Relaxed structures from a DFT study of P on O's site in Ta2O5 (C2/c)

They can include metastable forms and reference structures, such as a clean host or a free molecule. Learned potentials proposed many of the starting structures, and made any amorphous part.

A periodic cell (O49PTa20, charge +7), relaxed in r2SCAN:
70
Lattice="6.4114 -7.3006 0.0282 -7.7548 -2.4335 5.341 -5.068 -7.3006 -5.3974" pbc="T T T"
Ta -0.739 -13.51 -4.374
O -5.382 -6.817 -4.213
Ta -3.486 -10.935 -3.997
O -1.763 -14.904 -3.384
O -1.646 -10.157 -3.374
O -4.094 -9.342 -2.873
O -1.163 -7.517 -2.585
O -6.983 -9.888 -2.534
O -0.393 -12.688 -2.336
O -4.244 -5.627 -2.35
O -3.085 -11.826 -2.057
O 3.134 -9.465 -2.032
P -5.591 -5.984 -1.635
Ta -7.99 -8.562 -1.506
O -6.024 -12.552 -1.373
Ta -1.389 -10.869 -1.412
O 0.475 -10.374 -1.421
O -5.862 -7.505 -1.445
Ta -1.336 -5.967 -1.432
Ta -4.252 -13.234 -1.288
O 0.377 -5.307 -1.337
Ta 2.111 -6.138 -1.25
Ta -4.293 -8.878 -1.107
Ta 2.275 -10.752 -0.938
O -2.444 -14.251 -0.697
O -8.827 -11.787 -0.711
O -2.443 -9.404 -0.673
O 3.992 -6.992 -0.713
O -2.517 -4.559 -0.618
O -5.018 -14.801 -0.297
O -5.118 -10.24 -0.276
O -5.242 -5.294 -0.295
O 1.455 -7.625 -0.208
O 1.492 -2.758 -0.227
O -1.431 -11.906 0.116
O -7.815 -9.413 0.124
O -1.479 -7.022 0.074
O -1.465 -2.229 0.09
O -7.813 -14.284 0.165
O -10.354 -10.098 0.504
O -3.968 -7.65 0.524
O -3.941 -12.51 0.652
O 2.527 -5.226 0.668
O -3.982 -2.779 0.74
Ta -11.294 -8.583 1.093
Ta -8.491 -10.948 1.197
Ta -8.489 -6.124 1.172
O -0.321 -9.217 1.335
Ta -2.067 -8.489 1.294
O -6.707 -6.836 1.323
O -6.749 -11.64 1.423
O -0.203 -4.35 1.428
Ta -1.944 -3.671 1.355
Ta -4.951 -11.027 1.508
Ta 1.383 -8.379 1.49
Ta -4.928 -6.225 1.614
O -3.125 -10.077 1.985
O -9.71 -7.605 1.96
O -3.098 -5.18 2.003
O -5.606 -4.567 2.359
O -5.62 -9.439 2.468
O 0.756 -6.926 2.515
O -2.107 -7.525 2.843
O -8.492 -5.184 2.779
O -4.574 -2.07 3.334
O -4.611 -6.968 3.351
Ta -2.625 -10.993 3.882
O -0.924 -10.219 4.008
Ta -2.675 -6.021 3.98
Ta -5.608 -3.748 4.016

A periodic cell (O49PTa20, charge +6, atomic moments summing to 0.5 μB), relaxed in r2SCAN:
70
Lattice="6.4114 -7.3006 0.0282 -7.7548 -2.4335 5.341 -5.068 -7.3006 -5.3974" pbc="T T T"
Ta -0.842 -13.455 -4.308
Ta -3.559 -10.91 -3.971
O -5.369 -6.716 -3.659
O -1.752 -14.938 -3.388
O -1.664 -10.165 -3.359
O -4.139 -9.365 -2.884
O 2.037 -12.22 -2.557
O -1.084 -7.527 -2.552
O -7.05 -9.952 -2.544
O -0.443 -12.677 -2.324
O -3.132 -11.846 -2.055
O 3.128 -9.437 -2.05
P -5.46 -6.09 -1.947
Ta -7.927 -8.562 -1.483
O -6.028 -12.61 -1.377
Ta -1.38 -10.903 -1.429
O -6.026 -7.57 -1.406
Ta -1.277 -5.983 -1.383
Ta -4.248 -13.299 -1.337
O 0.421 -10.302 -1.329
Ta 2.165 -6.131 -1.295
O 0.435 -5.303 -1.299
Ta 2.243 -10.806 -1.094
Ta -4.279 -8.752 -1.145
O -2.469 -14.27 -0.685
O -8.84 -11.812 -0.699
O -2.45 -9.408 -0.702
O 4.045 -6.972 -0.66
O -2.481 -4.579 -0.658
O -5.135 -5.445 -0.458
O -5.023 -14.866 -0.279
O -5.143 -10.092 -0.242
O 1.516 -7.609 -0.184
O 1.504 -2.757 -0.205
O -7.772 -14.341 0.141
O -1.432 -11.893 0.147
O -7.841 -9.435 0.137
O -1.43 -7.038 0.109
O -1.479 -2.21 0.094
O -3.96 -12.525 0.638
O -10.383 -10.079 0.577
O -3.926 -7.668 0.59
O 2.552 -5.224 0.739
O -3.98 -2.867 0.698
Ta -8.507 -10.961 1.218
Ta -11.234 -8.486 1.194
Ta -8.459 -6.102 1.151
O -0.318 -9.25 1.33
Ta -2.073 -8.512 1.292
O -6.707 -6.833 1.329
Ta -2.012 -3.678 1.311
O -6.755 -11.651 1.398
Ta -4.955 -11.036 1.429
Ta 1.417 -8.492 1.445
O -0.247 -4.362 1.391
Ta -4.928 -6.166 1.492
O -3.128 -10.095 1.982
O -9.648 -7.636 1.98
O -3.107 -5.209 1.98
O -5.606 -4.566 2.39
O -5.626 -9.468 2.476
O 0.788 -7.008 2.508
O -2.085 -7.557 2.848
O -8.499 -5.203 2.787
O -4.597 -6.971 3.295
O -4.571 -2.088 3.341
Ta -2.646 -11.005 3.872
Ta -2.698 -6.049 3.961
Ta -5.596 -3.713 4.037
O -0.946 -10.234 4.076

A periodic cell (O49PTa20, charge +2, atomic moments summing to 0.8 μB), relaxed in r2SCAN:
70
Lattice="6.4114 -7.3006 0.0282 -7.7548 -2.4335 5.341 -5.068 -7.3006 -5.3974" pbc="T T T"
Ta -0.723 -13.415 -4.128
O -5.388 -6.836 -4.06
Ta -3.58 -10.936 -4.008
Ta -3.637 -6.056 -3.977
O -1.773 -14.901 -3.368
O -1.762 -10.077 -3.404
O -4.311 -9.438 -2.992
O 2.066 -11.979 -2.669
O -0.732 -12.435 -2.566
O -7.097 -9.897 -2.574
O -0.758 -7.525 -2.591
O -3.284 -11.811 -2.052
O 3.112 -9.354 -2.024
O -3.262 -6.987 -2.038
O -6.126 -12.638 -1.46
Ta -1.4 -10.962 -1.46
Ta -1.462 -6.052 -1.459
Ta -4.337 -13.338 -1.366
Ta -4.257 -8.545 -1.383
Ta -7.825 -8.417 -1.433
O -6.011 -7.759 -1.29
O 0.312 -5.354 -1.322
Ta 2.208 -10.857 -1.209
O 0.376 -10.317 -1.227
Ta 2.052 -6.114 -1.063
O -8.866 -11.793 -0.766
O -2.42 -9.406 -0.757
O -2.535 -14.222 -0.749
O 3.965 -6.952 -0.676
O -2.48 -4.513 -0.666
O -5.018 -14.803 -0.156
O -4.973 -10.052 -0.247
O 1.39 -7.661 -0.158
O 1.483 -2.716 -0.231
O -7.85 -14.318 0.076
O -1.448 -11.906 0.136
O -7.836 -9.458 0.089
O -1.44 -7.045 0.105
O -1.363 -2.109 0.079
O -4.029 -12.508 0.629
O -10.373 -10.047 0.584
O -3.916 -7.831 0.557
O 2.469 -5.242 0.711
O -3.833 -2.662 0.674
Ta -8.519 -10.945 1.197
Ta -2.03 -8.562 1.175
O -7.085 -7.022 1.154
Ta -8.698 -6.01 1.192
P -4.719 -5.052 1.165
Ta -1.96 -3.512 1.241
O -6.751 -11.653 1.337
O -0.273 -4.387 1.315
Ta -4.983 -10.956 1.353
O -0.294 -9.283 1.366
Ta 1.468 -8.549 1.491
Ta -5.385 -7.422 1.7
O -3.108 -10.097 1.942
O -3.208 -5.007 1.891
O -9.625 -7.602 1.982
O -5.577 -4.319 2.328
O -5.542 -9.364 2.459
O 0.719 -7.016 2.487
O -2.235 -7.519 2.707
O -8.52 -5.119 2.791
O -4.572 -2.033 3.373
O -4.708 -6.915 3.455
Ta -2.732 -10.852 3.866
Ta -2.809 -6.065 3.912
O -0.968 -10.175 3.992
Ta -5.607 -3.59 4.099

A periodic cell (O119PTa48, charge -1), relaxed in r2SCAN:
168
Lattice="-12.8228 0 -0.0563 -3.7247 7.3006 -10.7666 -3.7247 -7.3006 -10.7666" pbc="T T T"
O -17.803 -0.323 -20.916
O -7.77 0.544 -20.144
O -10.607 -0.373 -19.574
O -13.086 0.265 -19.017
O -15.921 -0.259 -18.748
O -18.396 0.349 -18.29
O -12.145 -2.105 -18.206
Ta -10.344 -1.26 -17.618
O -8.568 -0.685 -17.623
Ta -16.63 1.238 -17.634
O -14.857 1.951 -17.535
Ta -13.092 1.227 -17.438
Ta -6.71 -1.042 -17.336
O -17.667 -2.059 -16.872
O -17.659 2.794 -16.934
O -11.263 0.344 -16.848
P -7.638 1.653 -16.817
O -7.351 -2.661 -16.291
O -13.776 -0.273 -16.328
O -16.677 0.271 -16.06
O -10.28 -2.175 -16.021
O -10.278 2.701 -16.027
O -12.77 -2.785 -15.498
O -12.783 2.087 -15.495
O -6.322 -0.491 -15.33
Ta -17.352 3.604 -14.978
Ta -10.919 -3.671 -14.905
Ta -17.306 -1.254 -14.92
Ta -10.897 1.179 -14.899
O -15.569 2.93 -14.867
O -9.139 -4.363 -14.829
Ta -7.358 -3.647 -14.753
O -15.525 -1.965 -14.837
Ta -13.769 -1.227 -14.751
Ta -13.784 3.627 -14.77
O -9.2 0.415 -14.664
Ta -7.365 1.122 -14.657
O -11.943 -0.347 -14.168
O -5.529 2.057 -14.162
O -11.943 4.529 -14.192
O -5.497 -2.813 -14.134
O -14.435 -4.585 -13.671
O -8.021 -2.177 -13.598
O -14.444 0.284 -13.633
O -8.028 2.686 -13.634
O -14.452 5.135 -13.642
O -17.33 -5.16 -13.366
O -17.361 4.579 -13.409
O -10.922 -2.694 -13.342
O -17.295 -0.278 -13.349
O -10.94 2.177 -13.342
O -7.014 -4.528 -12.786
O -13.423 -2.076 -12.809
O -13.438 2.803 -12.816
O -7.03 5.201 -12.812
O -6.989 0.296 -12.675
Ta -11.588 -6.06 -12.239
O -9.81 -5.355 -12.163
Ta -5.175 -3.645 -12.202
O -16.221 -2.934 -12.165
Ta -11.587 -1.177 -12.225
Ta -5.166 1.218 -12.19
O -16.225 1.96 -12.162
Ta -11.591 3.682 -12.241
O -9.81 4.38 -12.163
Ta -5.183 6.08 -12.223
Ta -8.036 -6.066 -12.073
Ta -14.439 -3.627 -12.093
O -9.808 -0.5 -12.095
Ta -14.445 1.264 -12.066
Ta -8.043 3.655 -12.067
Ta -14.453 6.105 -12.073
Ta -8.037 -1.227 -12.016
O -12.589 -4.507 -11.511
O -12.603 0.37 -11.493
O -6.199 2.771 -11.483
O -12.614 5.224 -11.504
O -6.184 -2.108 -11.438
O -15.085 -5.165 -11.034
O -15.109 -0.246 -10.966
O -8.719 7.029 -10.96
O -8.702 -2.731 -10.919
O -8.709 2.155 -10.943
O -15.13 4.638 -10.928
O -11.576 -7.023 -10.674
O -11.578 -2.152 -10.664
O -11.589 2.734 -10.663
O -5.178 -4.625 -10.641
O -5.163 0.278 -10.604
O -5.193 5.132 -10.643
O -14.087 -2.768 -10.154
O -7.697 -5.232 -10.118
O -7.694 -0.368 -10.072
O -14.114 2.138 -10.117
O -7.708 4.516 -10.127
Ta -12.245 -3.655 -9.555
Ta -5.856 -6.131 -9.536
O -10.476 -4.38 -9.46
Ta -5.84 -1.236 -9.508
O -10.504 0.514 -9.454
Ta -12.28 1.247 -9.541
Ta -5.867 3.612 -9.538
O -10.495 5.355 -9.485
Ta -12.267 6.083 -9.549
Ta -15.087 -6.049 -9.415
O -4.055 -1.926 -9.426
Ta -15.1 -1.22 -9.402
Ta -8.72 1.189 -9.37
O -4.075 2.956 -9.406
Ta -8.725 6.063 -9.397
Ta -8.698 -3.694 -9.349
Ta -15.143 3.711 -9.329
O -13.216 -5.218 -8.836
O -6.866 -2.782 -8.774
O -13.266 -0.318 -8.824
O -6.875 2.058 -8.799
O -13.269 4.547 -8.791
O -15.644 -4.431 -8.453
O -9.378 -2.171 -8.252
O -2.961 0.293 -8.234
O -9.383 2.689 -8.246
O -2.928 5.196 -8.136
O -5.925 -5.131 -7.996
O -12.247 -2.688 -7.987
O -12.272 2.192 -7.964
O -5.944 4.521 -7.957
O -5.849 -0.273 -7.938
O -14.726 -2.017 -7.483
O -8.369 -4.517 -7.407
O -8.364 0.344 -7.418
O -14.778 2.799 -7.424
Ta -12.927 -1.184 -6.868
Ta -6.521 -3.621 -6.829
O -4.754 -2.877 -6.781
O -11.146 -0.475 -6.779
Ta -6.526 1.241 -6.839
Ta -12.953 3.701 -6.839
O -11.164 4.379 -6.759
Ta -2.965 -3.587 -6.73
Ta -9.384 -1.199 -6.688
Ta -2.97 1.245 -6.657
O -4.749 1.943 -6.74
Ta -9.404 3.645 -6.669
O -7.54 -2.089 -6.105
O -13.947 0.362 -6.132
O -7.549 2.775 -6.095
O -10.057 -2.696 -5.566
O -3.632 -0.274 -5.552
O -10.065 2.143 -5.569
O -12.958 -2.163 -5.305
O -6.529 0.271 -5.271
O -12.942 2.713 -5.279
O -2.656 -2.814 -4.76
O -9.034 -0.35 -4.737
O -2.627 2.087 -4.706
Ta -7.198 -1.232 -4.155
Ta -13.612 1.199 -4.181
O -5.421 -1.945 -4.078
O -11.835 0.485 -4.089
Ta -3.644 -1.248 -3.988
Ta -10.06 1.188 -3.99
O -1.806 -0.361 -3.406
O -8.214 2.079 -3.421
O -4.31 0.262 -2.873
O -7.192 -0.269 -2.587
O -9.706 0.35 -2.055
O -12.514 -0.501 -1.411
O -2.474 0.33 -0.717

A periodic cell (O119PTa48, charge +1), relaxed in r2SCAN:
168
Lattice="-12.8228 0 -0.0563 -3.7247 7.3006 -10.7666 -3.7247 -7.3006 -10.7666" pbc="T T T"
O -17.819 -0.341 -20.902
O -7.781 0.488 -20.187
O -10.587 -0.355 -19.544
O -13.082 0.279 -18.997
O -16.006 -0.267 -18.731
O -12.087 -2.083 -18.172
O -18.522 0.362 -18.214
Ta -10.257 -1.228 -17.603
Ta -16.66 1.221 -17.632
O -8.477 -0.568 -17.548
O -14.882 1.937 -17.516
Ta -6.681 -1.215 -17.43
Ta -13.092 1.238 -17.432
O -17.656 -2.078 -16.888
O -17.848 2.722 -16.897
O -11.221 0.375 -16.846
P -8.095 2.093 -16.437
O -7.342 -2.7 -16.291
O -13.726 -0.241 -16.292
O -9.704 2.569 -16.175
O -16.653 0.275 -16.052
O -10.247 -2.16 -16.014
O -12.745 -2.776 -15.482
O -6.316 -0.364 -15.471
O -12.624 2.167 -15.534
Ta -17.38 3.613 -14.961
Ta -10.901 -3.669 -14.9
O -15.533 -1.95 -14.851
Ta -17.309 -1.239 -14.935
Ta -10.928 1.13 -14.893
O -15.566 2.94 -14.89
O -9.123 -4.363 -14.803
Ta -13.791 3.649 -14.762
Ta -7.344 -3.662 -14.72
Ta -13.773 -1.254 -14.739
O -9.188 0.382 -14.626
Ta -7.37 0.979 -14.506
O -11.904 -0.339 -14.15
O -11.929 4.55 -14.179
O -5.5 -2.774 -14.141
O -5.558 2.054 -14.139
O -14.413 0.284 -13.66
O -14.436 5.137 -13.651
O -14.423 -4.59 -13.649
O -7.99 -2.144 -13.592
O -8.037 2.614 -13.51
O -17.313 -5.134 -13.371
O -17.336 -0.253 -13.372
O -10.895 2.226 -13.414
O -17.343 4.576 -13.398
O -10.905 -2.695 -13.33
O -7.004 -4.517 -12.778
O -13.413 -2.075 -12.81
O -13.406 2.792 -12.841
O -7.005 5.209 -12.801
O -7.001 0.317 -12.599
Ta -11.563 3.698 -12.252
Ta -11.579 -6.057 -12.22
Ta -5.156 -3.638 -12.196
O -16.206 -2.92 -12.167
Ta -11.565 -1.214 -12.19
Ta -5.123 1.274 -12.18
O -16.181 1.969 -12.175
Ta -5.178 6.089 -12.213
Ta -8.03 -6.064 -12.053
O -9.803 -5.351 -12.13
Ta -14.435 -3.634 -12.075
O -9.797 -0.511 -12.064
Ta -14.401 1.253 -12.09
O -9.797 4.4 -12.139
Ta -14.443 6.107 -12.072
Ta -8.039 -1.264 -11.964
Ta -8.028 3.672 -12.034
O -12.591 -4.51 -11.487
O -12.577 0.353 -11.503
O -6.16 2.789 -11.452
O -12.593 5.223 -11.491
O -6.169 -2.098 -11.426
O -15.096 -5.149 -10.988
O -15.094 -0.248 -11.002
O -15.099 4.598 -10.965
O -8.711 -2.757 -10.906
O -8.684 2.177 -10.89
O -8.695 7.033 -10.931
O -11.562 2.704 -10.695
O -11.583 -7.02 -10.648
O -5.16 -4.618 -10.644
O -11.565 -2.17 -10.626
O -5.114 0.303 -10.603
O -5.171 5.14 -10.634
O -7.688 -5.223 -10.097
O -14.083 -2.763 -10.133
O -7.664 -0.37 -10.052
O -14.071 2.096 -10.143
O -7.676 4.525 -10.079
Ta -12.22 1.223 -9.552
Ta -5.838 -6.131 -9.542
Ta -12.276 -3.668 -9.532
Ta -5.788 -1.181 -9.531
Ta -5.831 3.629 -9.513
Ta -12.255 6.068 -9.55
Ta -15.113 -6.092 -9.401
O -10.497 -4.405 -9.43
O -4.021 -1.915 -9.441
Ta -15.078 -1.18 -9.418
O -10.458 0.493 -9.44
O -4.052 2.93 -9.428
Ta -15.095 3.625 -9.398
O -10.48 5.372 -9.442
Ta -8.695 6.064 -9.366
Ta -8.74 -3.725 -9.333
Ta -8.682 1.196 -9.343
O -13.268 -5.218 -8.799
O -6.835 -2.771 -8.791
O -13.235 -0.322 -8.828
O -6.842 2.08 -8.77
O -13.262 4.526 -8.812
O -2.913 -4.507 -8.326
O -9.341 -2.182 -8.23
O -2.941 0.32 -8.247
O -9.356 2.694 -8.224
O -2.944 5.13 -8.228
O -5.855 -5.108 -8.015
O -12.264 -2.7 -7.968
O -12.234 2.185 -7.982
O -5.823 -0.26 -7.938
O -5.854 4.571 -7.934
O -14.737 -1.969 -7.479
O -8.32 -4.514 -7.4
O -8.332 0.338 -7.393
O -14.749 2.791 -7.444
Ta -6.499 -3.517 -6.986
O -4.749 -2.78 -6.868
Ta -12.907 -1.171 -6.859
Ta -12.914 3.675 -6.858
Ta -2.946 -3.517 -6.771
O -11.126 -0.47 -6.774
Ta -6.499 1.248 -6.82
O -11.138 4.385 -6.758
Ta -9.372 -1.187 -6.668
Ta -2.949 1.25 -6.654
O -4.725 1.954 -6.73
Ta -9.371 3.663 -6.663
O -7.52 -2.14 -6.064
O -13.926 0.364 -6.124
O -7.52 2.784 -6.079
O -10.049 -2.69 -5.565
O -10.034 2.164 -5.552
O -3.614 -0.259 -5.546
O -12.95 -2.2 -5.33
O -6.503 0.262 -5.261
O -12.916 2.71 -5.289
O -2.621 -2.765 -4.738
O -9.01 -0.348 -4.731
O -2.605 2.099 -4.697
Ta -13.589 1.204 -4.175
O -5.397 -1.953 -4.065
Ta -7.168 -1.22 -4.124
O -11.812 0.492 -4.086
Ta -3.627 -1.226 -3.973
Ta -10.036 1.194 -3.985
O -1.785 -0.343 -3.39
O -8.193 2.087 -3.402
O -4.304 0.274 -2.856
O -7.167 -0.263 -2.558
O -9.689 0.346 -2.044
O -12.495 -0.506 -1.415
O -2.463 0.339 -0.71

A periodic cell (O119PTa48, charge +3), relaxed in r2SCAN:
168
Lattice="-12.8228 0 -0.0563 -3.7247 7.3006 -10.7666 -3.7247 -7.3006 -10.7666" pbc="T T T"
O -17.818 -0.338 -20.885
O -7.784 0.476 -20.157
O -10.575 -0.345 -19.541
O -13.119 0.27 -19.047
O -15.965 -0.272 -18.741
O -12.059 -2.087 -18.191
O -18.466 0.286 -18.215
Ta -10.224 -1.183 -17.597
Ta -16.639 1.215 -17.625
Ta -6.64 -1.284 -17.526
O -14.889 1.94 -17.522
O -8.41 -0.517 -17.44
Ta -13.13 1.171 -17.448
O -17.644 -2.133 -16.917
O -11.305 0.334 -16.894
O -17.681 2.757 -16.824
O -13.79 -0.307 -16.335
O -7.356 -2.668 -16.237
O -10.228 -2.189 -16.054
O -16.599 0.219 -16.068
O -10.216 2.68 -15.995
O -6.242 -0.437 -15.62
O -12.725 -2.785 -15.504
O -12.797 2.082 -15.505
Ta -17.214 -1.304 -14.995
O -9.415 0.275 -14.971
Ta -10.885 -3.681 -14.917
Ta -11.066 1.27 -14.916
P -7.114 2.207 -14.903
Ta -17.191 3.786 -14.947
O -9.095 -4.343 -14.777
O -15.493 -2.031 -14.814
O -15.506 2.923 -14.833
Ta -7.29 -3.736 -14.719
Ta -13.73 -1.254 -14.745
Ta -13.754 3.703 -14.742
Ta -7.716 -0.22 -14.51
O -11.981 -0.345 -14.154
O -5.616 2.266 -14.211
O -11.904 4.521 -14.179
O -5.505 -2.77 -14.14
O -7.975 2.946 -13.783
O -14.477 0.242 -13.659
O -14.432 5.175 -13.653
O -14.431 -4.613 -13.625
O -7.971 -1.995 -13.601
O -17.433 -0.237 -13.481
O -17.318 -5.119 -13.378
O -10.893 -2.686 -13.363
O -10.895 2.154 -13.319
O -17.251 4.652 -13.339
O -7.024 -4.465 -12.767
O -13.409 -2.108 -12.798
O -13.415 2.775 -12.822
O -6.976 5.268 -12.761
O -7.135 0.287 -12.732
Ta -11.575 -6.071 -12.216
Ta -5.136 -3.64 -12.188
Ta -11.594 -1.226 -12.223
Ta -5.2 1.197 -12.209
O -16.258 1.898 -12.208
Ta -11.573 3.689 -12.231
Ta -5.154 6.148 -12.177
O -9.803 -5.349 -12.111
Ta -14.432 -3.651 -12.059
O -16.205 -2.906 -12.146
O -9.793 -0.54 -12.102
Ta -14.451 1.234 -12.112
O -9.782 4.366 -12.141
Ta -14.435 6.129 -12.056
Ta -8.032 -6.036 -12.009
Ta -8 3.718 -12.018
Ta -8.103 -1.344 -11.718
O -12.604 -4.531 -11.467
O -12.606 0.333 -11.512
O -6.189 2.768 -11.507
O -12.584 5.221 -11.496
O -6.204 -2.122 -11.403
O -15.12 -0.278 -10.985
O -8.668 2.156 -10.977
O -15.082 4.574 -10.999
O -15.131 -5.107 -10.905
O -8.778 -2.864 -10.893
O -8.682 7.032 -10.935
O -11.577 -7.036 -10.65
O -5.196 0.228 -10.661
O -11.573 2.711 -10.667
O -5.154 -4.6 -10.616
O -11.575 -2.186 -10.649
O -5.16 5.141 -10.631
O -14.08 2.049 -10.163
O -7.675 -5.227 -10.062
O -14.081 -2.782 -10.108
O -7.671 4.519 -10.147
O -7.702 -0.382 -10.049
Ta -12.22 1.189 -9.6
Ta -5.822 -6.102 -9.502
Ta -12.259 -3.674 -9.527
Ta -5.787 -1.283 -9.469
O -10.448 0.492 -9.481
O -4.049 2.887 -9.468
Ta -5.799 3.638 -9.525
O -10.46 5.353 -9.462
Ta -12.238 6.057 -9.544
Ta -15.112 -6.104 -9.358
O -10.489 -4.421 -9.38
O -4.033 -1.98 -9.38
Ta -15.084 -1.224 -9.418
Ta -15.086 3.582 -9.449
Ta -8.69 6.069 -9.364
Ta -8.7 1.275 -9.348
Ta -8.723 -3.774 -9.209
O -13.287 -5.205 -8.771
O -13.256 -0.355 -8.818
O -6.844 2.093 -8.798
O -13.268 4.506 -8.832
O -6.836 -2.799 -8.737
O -9.37 2.732 -8.265
O -2.992 5.081 -8.313
O -9.343 -2.168 -8.246
O -2.948 0.259 -8.237
O -2.972 -4.692 -8.039
O -12.247 -2.687 -7.968
O -12.235 2.13 -8.006
O -5.826 4.613 -7.967
O -5.836 -5.145 -7.916
O -5.809 -0.269 -7.94
O -14.75 2.768 -7.471
O -8.357 -4.549 -7.368
O -14.748 -2.085 -7.429
O -8.33 0.362 -7.433
Ta -12.855 -1.127 -6.908
Ta -12.896 3.616 -6.905
Ta -6.457 -3.642 -6.798
O -11.096 -0.453 -6.79
Ta -6.49 1.249 -6.839
O -4.716 1.962 -6.755
O -11.134 4.369 -6.786
Ta -9.317 -1.184 -6.679
Ta -2.953 1.226 -6.675
Ta -9.359 3.687 -6.663
Ta -2.846 -3.568 -6.583
O -4.682 -3.009 -6.605
O -7.498 -2.091 -6.091
O -13.917 0.356 -6.128
O -7.513 2.779 -6.101
O -10.018 -2.683 -5.572
O -10.021 2.173 -5.561
O -3.613 -0.236 -5.524
O -12.838 -2.104 -5.31
O -6.496 0.286 -5.267
O -12.906 2.697 -5.304
O -2.517 -2.659 -4.675
O -8.997 -0.338 -4.736
O -2.598 2.098 -4.715
Ta -13.541 1.195 -4.178
Ta -7.152 -1.211 -4.148
O -11.787 0.486 -4.079
O -5.376 -1.901 -4.046
Ta -10.009 1.206 -3.992
Ta -3.615 -1.169 -3.93
O -1.758 -0.306 -3.36
O -8.184 2.093 -3.404
O -4.275 0.33 -2.836
O -7.168 -0.261 -2.571
O -9.678 0.351 -2.041
O -12.47 -0.452 -1.368
O -2.449 0.379 -0.677
